Relaxed structures from a DFT study of one Ag atom on free-standing graphene with a four-atom hole (one C and its three neighbours)

They can include metastable forms and reference structures, such as a clean host or a free molecule. Learned potentials proposed many of the starting structures, and made any amorphous part.

A slab (AgC68), relaxed in r2SCAN+rVV10:
69
Lattice="14.7285 0 0 -7.3642 12.7552 0 0 0 14" pbc="T T F"
C 2.112 1.222 6.299
C 12.603 1.226 6.304
C 4.806 1.389 6.327
C 7.362 1.412 6.333
C 9.916 1.39 6.328
C 3.5 2.021 6.315
C 11.221 2.024 6.319
C -0.897 2.091 6.317
C 0.893 2.088 6.31
C 6.087 2.108 6.33
C 8.633 2.11 6.332
C -1.165 3.503 6.338
C 1.163 3.506 6.331
C 3.605 3.468 6.321
C 6.114 3.532 6.329
C 8.609 3.532 6.331
C 11.118 3.471 6.329
C -2.412 4.209 6.337
C 2.406 4.208 6.327
C 4.87 4.221 6.326
C 9.853 4.223 6.332
C 0 4.285 6.335
C 7.361 4.253 6.331
C -2.447 5.65 6.337
C 0 5.679 6.332
C 2.444 5.65 6.327
C 4.904 5.671 6.326
C 7.362 5.693 6.329
C 9.821 5.673 6.334
C -3.682 6.38 6.336
C -1.232 6.378 6.334
C 1.23 6.378 6.328
C 3.679 6.379 6.325
C 6.143 6.426 6.325
C 8.581 6.429 6.331
C -3.695 7.814 6.339
C -1.228 7.792 6.334
C 1.23 7.793 6.327
C 3.692 7.812 6.326
C 6.163 7.898 6.321
C 8.564 7.897 6.327
C -2.455 8.5 6.339
C 0 8.502 6.331
C 2.455 8.499 6.327
C -4.925 8.569 6.339
C 4.923 8.566 6.326
C 7.363 8.713 6.315
C -2.442 9.913 6.341
C 0.001 9.922 6.332
C 2.445 9.915 6.329
C -4.908 9.998 6.344
C 4.909 9.994 6.329
C 7.362 10.314 6.299
C -3.651 10.611 6.346
C -1.225 10.63 6.337
C 1.224 10.632 6.332
C 3.653 10.612 6.332
C 6.001 10.937 6.309
C -5.991 10.96 6.317
C -3.749 12.006 6.343
C -1.251 12.047 6.338
C 1.247 12.048 6.334
C 3.747 12.012 6.335
C -5.124 12.462 6.316
C 5.104 12.486 6.316
C -2.52 12.735 6.338
C 2.512 12.738 6.334
C -0.002 12.753 6.334
Ag -7.332 12.736 7.701

A slab (AgC68, net moment 1 μB), relaxed in r2SCAN+rVV10:
69
Lattice="14.7285 0 0 -7.3642 12.7552 0 0 0 14" pbc="T T F"
C 7.352 0.004 7.013
C 9.842 0.023 7.011
C 12.267 0.072 7.009
C 2.146 1.231 7.02
C 4.802 1.381 7.019
C 7.335 1.418 7.019
C 9.85 1.435 7.019
C 12.387 1.458 7.02
C 3.512 2.025 7.02
C 0.96 2.102 7.018
C 6.071 2.103 7.021
C 8.586 2.129 7.022
C -1.058 2.185 7.021
C 11.095 2.154 7.023
C 1.154 3.51 7.014
C 3.597 3.466 7.019
C 6.095 3.52 7.023
C 8.581 3.544 7.026
C -1.194 3.568 7.017
C 11.06 3.561 7.024
C 2.403 4.211 7.014
C 4.857 4.207 7.02
C 7.34 4.24 7.026
C -2.442 4.264 7.02
C -0.001 4.309 7.013
C 9.816 4.256 7.026
C 2.445 5.65 7.01
C 4.897 5.646 7.018
C -2.442 5.681 7.017
C 0.012 5.7 7.009
C 7.358 5.664 7.025
C 9.822 5.673 7.024
C -3.675 6.383 7.02
C -1.216 6.398 7.01
C 1.245 6.395 7.006
C 3.681 6.366 7.011
C 6.137 6.377 7.021
C 8.593 6.379 7.025
C -3.665 7.802 7.017
C -1.203 7.807 7.007
C 1.258 7.813 7.002
C 3.707 7.798 7.007
C 6.171 7.82 7.018
C 8.614 7.804 7.023
C -4.891 8.513 7.02
C -2.428 8.501 7.01
C 0.029 8.518 7.002
C 2.488 8.519 7.001
C 4.943 8.517 7.009
C 7.416 8.544 7.022
C -4.866 9.941 7.018
C -2.417 9.913 7.01
C 0.033 9.936 7.003
C 2.498 9.945 7
C 4.964 9.954 7.004
C 7.463 10.015 7.019
C -3.627 10.597 7.014
C -1.2 10.633 7.007
C 1.257 10.649 7.002
C 6.2 10.598 7.008
C 3.72 10.651 7
C -5.987 10.769 7.021
C -3.744 11.995 7.014
C -1.248 12.045 7.011
C 1.24 12.066 7.008
C 3.732 12.078 7.005
C -5.069 12.514 7.018
Ag 6.897 12.497 6.974
C -2.515 12.728 7.015

A slab (C68, net moment 1 μB), relaxed in r2SCAN+rVV10:
68
Lattice="14.7285 0 0 -7.3642 12.7552 0 0 0 14" pbc="T T F"
C 2.083 1.205 7.001
C 12.639 1.206 7.001
C 4.802 1.39 7
C 7.363 1.415 7
C 9.924 1.391 7.001
C 3.496 2.018 7.001
C 11.23 2.019 7.002
C -0.875 2.081 7.002
C 0.87 2.079 7.002
C 6.089 2.109 7.001
C 8.636 2.11 7.001
C -1.165 3.491 7.002
C 1.163 3.495 7.002
C 3.605 3.464 7.002
C 6.115 3.531 7.002
C 8.611 3.532 7.002
C 11.121 3.465 7.002
C -2.408 4.203 7.002
C 2.406 4.202 7.002
C 4.871 4.22 7.002
C 9.855 4.221 7.002
C 0.001 4.281 7.002
C 7.363 4.252 7.002
C -2.446 5.646 7.001
C 2.444 5.647 7.002
C -0.001 5.674 7.001
C 4.906 5.67 7.003
C 7.363 5.693 7.002
C 9.82 5.67 7.002
C -3.68 6.379 7.001
C -1.232 6.376 7
C 1.232 6.376 7.001
C 3.68 6.378 7.002
C 6.145 6.426 7.002
C 8.582 6.427 7.002
C -3.697 7.814 7.001
C -1.231 7.791 6.999
C 1.231 7.792 6.999
C 3.696 7.814 7.001
C 6.166 7.901 7.002
C 8.561 7.901 7.002
C -2.458 8.5 6.999
C 0.001 8.503 6.998
C 2.458 8.5 7
C -4.928 8.571 7.001
C 4.927 8.57 7.002
C 7.364 8.718 7.002
C -2.448 9.916 6.998
C 0.001 9.926 6.998
C 2.449 9.918 6.999
C -4.92 10.001 7
C 4.919 10 7.001
C 7.362 10.348 7.001
C -3.655 10.613 6.999
C -1.226 10.633 6.998
C 1.226 10.634 6.998
C 3.657 10.613 7
C -5.995 10.966 7.001
C 5.998 10.962 7.001
C -3.757 12.015 6.999
C -1.252 12.049 6.998
C 1.251 12.05 6.998
C 3.758 12.018 7
C -5.13 12.463 7
C 5.124 12.471 7.001
C -2.523 12.737 6.999
C 2.52 12.738 6.999
C 0 12.752 6.998
